Relaxed structures: I4/mmm CaO2(001) on Pbam Ca2SnO4(101)

6 cells of CaO2(001) on 1 of Ca2SnO4(101), with [100] along [10-1]; the film is strained by +1.0% and −1.4% in the plane and +0.4% along its normal. The learned potential PET-MAD placed the film on the substrate, for up to three pairs of terminations. DFT then relaxed up to 6 Å on each side of the interface, with the rest of the substrate held and the rest of the film rigid, and the same atoms of each slab alone.

The interface (62 Ca, 124 O and 13 Sn atoms), relaxed in r2SCAN+rVV10:
199
Lattice="6.612 0 0 0 9.6804 0 0 0 51.2" pbc="T T F"
O 5.605 3.101 6.764
O 1.818 4.417 6.763
Ca 2.651 6.386 6.986
Ca 3.397 2.906 7.216
Sn 6.514 4.737 7.317
O 0.427 6.706 7.425
O 4.245 0.355 7.927
O 4.538 5.499 7.916
O 1.658 1.763 8.206
Ca 5.302 7.932 8.326
Ca 6 1.692 8.565
Sn 2.438 0.045 8.778
O 2.933 7.764 8.831
O 0.106 4.415 9.354
O 0.433 9.137 9.353
O 4.084 3.009 9.521
Ca 1.092 6.633 9.788
Sn 4.742 4.872 9.955
Ca 1.826 3.113 10.149
O 5.438 6.75 10.36
O 2.655 0.42 10.779
O 2.827 5.352 10.751
O 0.004 1.847 10.957
Ca 3.619 7.895 11.211
Sn 0.641 9.668 11.409
Ca 4.364 1.798 11.548
O 1.336 7.797 11.791
O 5.097 4.365 12.025
O 5.326 9.205 12.156
O 2.471 2.97 12.412
Ca 6.111 6.599 12.602
Sn 3.155 4.84 12.801
Ca 0.199 3.082 13
O 3.838 6.711 13.189
O 0.983 0.475 13.446
O 1.212 5.316 13.576
O 4.97 1.871 13.833
Ca 1.997 7.922 14.022
Sn 5.653 0 14.221
Ca 2.697 1.759 14.42
O 6.336 7.81 14.61
O 3.482 4.365 14.866
O 3.711 9.205 14.997
O 0.856 2.97 15.253
Ca 4.495 6.599 15.443
Sn 1.54 4.84 15.642
Ca 5.196 3.082 15.841
O 2.223 6.711 16.03
O 5.98 0.475 16.287
O 6.209 5.316 16.417
O 3.355 1.871 16.674
Ca 0.382 7.922 16.863
Sn 4.038 0 17.062
Ca 1.082 1.759 17.261
O 4.721 7.81 17.451
O 1.867 4.365 17.707
O 2.096 9.205 17.838
O 5.853 2.97 18.094
Ca 2.88 6.599 18.284
Sn 6.536 4.84 18.483
Ca 3.58 3.082 18.682
O 0.608 6.711 18.871
O 4.365 0.475 19.128
O 4.612 5.318 19.246
O 1.732 1.871 19.497
Ca 5.343 7.89 19.721
Sn 2.434 0.011 19.89
Ca 6.06 1.774 20.08
O 3.087 7.833 20.329
O 0.265 4.344 20.536
O 0.413 9.249 20.581
O 4.244 2.94 20.909
Ca 1.273 6.577 21.137
Sn 4.958 4.817 21.298
Ca 1.976 3.049 21.495
O 5.625 6.693 21.745
O 2.666 0.54 21.939
O 3.036 5.331 21.951
O 0.1 1.883 22.441
Sn 0.655 9.659 22.578
Ca 3.714 7.918 22.703
Ca 4.378 1.756 22.981
O 1.469 7.96 23.097
O 5.184 4.161 23.309
O 5.457 9.276 23.593
O 2.618 2.977 23.731
Sn 3.295 4.856 23.971
Ca 6.355 6.795 23.984
Ca 0.415 3.331 24.314
O 1.391 5.376 24.393
O 4.215 6.489 24.59
O 6.425 1.667 25.912
Ca 4.891 9.422 26.119
O 3.031 1.14 26.227
O 3.136 4.065 26.215
O 6.594 7.811 26.234
O 6.222 4.584 26.32
O 3.139 7.708 26.535
Ca 1.574 5.922 26.61
Ca 4.855 6.312 27.04
O 6.497 1.131 27.312
Ca 1.643 2.711 27.28
Ca 4.906 2.9 27.261
Ca 1.673 9.213 27.287
O 3.315 4.643 27.599
O 3.327 1.282 27.698
O 0.09 4.344 27.719
O 0.211 7.434 27.666
O 3.687 8.171 27.849
O 1.568 2.89 29.598
O 4.882 2.903 29.599
O 4.902 6.084 29.583
O 1.635 6.161 29.58
O 1.543 9.448 29.601
O 4.995 9.428 29.594
Ca 6.579 4.552 30.246
Ca 3.303 7.76 30.209
Ca 3.295 1.253 30.32
Ca 6.565 7.744 30.261
Ca 3.254 4.535 30.409
Ca 6.558 1.282 30.523
O 1.633 2.893 31.082
O 4.939 2.893 31.082
O 1.633 6.12 31.082
O 4.939 6.12 31.082
O 1.633 9.347 31.082
O 4.939 9.347 31.082
O 3.286 1.28 32.907
O 6.592 1.28 32.907
O 3.286 4.507 32.907
O 6.592 4.507 32.907
O 3.286 7.733 32.907
O 6.592 7.733 32.907
Ca 1.633 2.893 33.66
Ca 4.939 2.893 33.66
Ca 1.633 6.12 33.66
Ca 4.939 6.12 33.66
Ca 1.633 9.347 33.66
Ca 4.939 9.347 33.66
O 3.286 1.28 34.412
O 6.592 1.28 34.412
O 3.286 4.507 34.412
O 6.592 4.507 34.412
O 3.286 7.734 34.412
O 6.592 7.734 34.412
O 1.633 2.893 36.237
O 4.939 2.893 36.237
O 1.633 6.12 36.237
O 4.939 6.12 36.237
O 1.633 9.347 36.237
O 4.939 9.347 36.237
Ca 3.286 1.28 36.99
Ca 6.592 1.28 36.99
Ca 3.286 4.507 36.99
Ca 6.592 4.507 36.99
Ca 3.286 7.733 36.99
Ca 6.592 7.733 36.99
O 1.633 2.893 37.742
O 4.939 2.893 37.742
O 1.633 6.12 37.742
O 4.939 6.12 37.742
O 1.633 9.347 37.742
O 4.939 9.347 37.742
O 3.286 1.28 39.567
O 6.592 1.28 39.567
O 3.286 4.507 39.567
O 6.592 4.507 39.567
O 3.286 7.733 39.567
O 6.592 7.733 39.567
Ca 1.624 2.894 40.302
Ca 4.93 2.894 40.302
Ca 1.624 6.121 40.302
Ca 4.93 6.121 40.302
Ca 1.624 9.348 40.302
Ca 4.93 9.348 40.302
O 3.273 1.285 41.065
O 6.579 1.285 41.065
O 3.273 4.512 41.065
O 6.579 4.512 41.065
O 3.273 7.739 41.065
O 6.579 7.739 41.065
O 1.633 2.887 42.924
O 4.939 2.887 42.924
O 1.633 6.113 42.924
O 4.939 6.113 42.924
O 1.633 9.34 42.924
O 4.939 9.34 42.924
Ca 3.284 1.272 43.612
Ca 6.59 1.272 43.612
Ca 3.284 4.499 43.612
Ca 6.59 4.499 43.612
Ca 3.284 7.726 43.612
Ca 6.59 7.726 43.612
O 1.631 2.884 44.433
O 4.937 2.884 44.433
O 1.631 6.111 44.433
O 4.937 6.111 44.433
O 1.631 9.337 44.433
O 4.937 9.337 44.433

The strained slab of I4/mmm CaO2(001) alone (36 Ca and 72 O atoms), relaxed in r2SCAN+rVV10:
108
Lattice="6.612 0 0 0 9.6804 0 0 0 32" pbc="T T F"
O 3.286 1.284 6.923
O 6.592 1.291 6.923
O 3.285 4.51 6.923
O 6.591 4.518 6.923
O 3.286 7.737 6.922
O 6.592 7.745 6.922
Ca 1.633 2.897 7.733
Ca 4.939 2.897 7.732
Ca 1.633 6.124 7.732
Ca 4.939 6.124 7.731
Ca 1.633 9.35 7.73
Ca 4.939 9.35 7.732
O 3.286 1.285 8.428
O 6.592 1.279 8.428
O 3.287 4.513 8.428
O 6.592 4.506 8.428
O 3.285 7.739 8.427
O 6.592 7.733 8.427
O 1.624 2.925 10.267
O 4.93 2.926 10.267
O 1.624 6.152 10.267
O 4.93 6.153 10.267
O 1.624 9.379 10.267
O 4.93 9.38 10.267
Ca 3.283 1.297 10.997
Ca 6.589 1.297 10.998
Ca 3.283 4.524 10.998
Ca 6.589 4.524 10.997
Ca 3.283 7.751 10.997
Ca 6.589 7.751 10.997
O 1.636 2.896 11.758
O 4.942 2.896 11.758
O 1.636 6.123 11.758
O 4.942 6.123 11.758
O 1.636 9.35 11.758
O 4.942 9.35 11.758
O 3.289 1.282 13.584
O 6.595 1.282 13.584
O 3.289 4.509 13.584
O 6.595 4.509 13.584
O 3.289 7.736 13.584
O 6.595 7.736 13.584
Ca 1.636 2.896 14.336
Ca 4.942 2.896 14.336
Ca 1.636 6.123 14.336
Ca 4.942 6.123 14.336
Ca 1.636 9.349 14.336
Ca 4.942 9.349 14.336
O 3.289 1.282 15.088
O 6.595 1.282 15.088
O 3.289 4.509 15.088
O 6.595 4.509 15.088
O 3.289 7.736 15.088
O 6.595 7.736 15.088
O 1.636 2.896 16.914
O 4.942 2.896 16.914
O 1.636 6.123 16.914
O 4.942 6.123 16.914
O 1.636 9.349 16.914
O 4.942 9.349 16.914
Ca 3.289 1.282 17.666
Ca 6.595 1.282 17.666
Ca 3.289 4.509 17.666
Ca 6.595 4.509 17.666
Ca 3.289 7.736 17.666
Ca 6.595 7.736 17.666
O 1.636 2.896 18.418
O 4.942 2.896 18.418
O 1.636 6.123 18.418
O 4.942 6.123 18.418
O 1.636 9.35 18.418
O 4.942 9.35 18.418
O 3.289 1.282 20.244
O 6.595 1.282 20.244
O 3.289 4.509 20.244
O 6.595 4.509 20.244
O 3.289 7.736 20.244
O 6.595 7.736 20.244
Ca 1.627 2.897 20.979
Ca 4.933 2.897 20.979
Ca 1.627 6.124 20.979
Ca 4.933 6.124 20.979
Ca 1.627 9.351 20.979
Ca 4.933 9.351 20.979
O 3.276 1.288 21.741
O 6.582 1.288 21.741
O 3.276 4.514 21.741
O 6.582 4.514 21.741
O 3.276 7.741 21.741
O 6.582 7.741 21.741
O 1.636 2.889 23.6
O 4.942 2.889 23.6
O 1.636 6.116 23.6
O 4.942 6.116 23.6
O 1.636 9.343 23.6
O 4.942 9.343 23.6
Ca 3.287 1.274 24.288
Ca 6.593 1.274 24.288
Ca 3.287 4.501 24.288
Ca 6.593 4.501 24.288
Ca 3.287 7.728 24.288
Ca 6.593 7.728 24.288
O 1.634 2.886 25.109
O 4.94 2.886 25.109
O 1.634 6.113 25.109
O 4.94 6.113 25.109
O 1.634 9.34 25.109
O 4.94 9.34 25.109
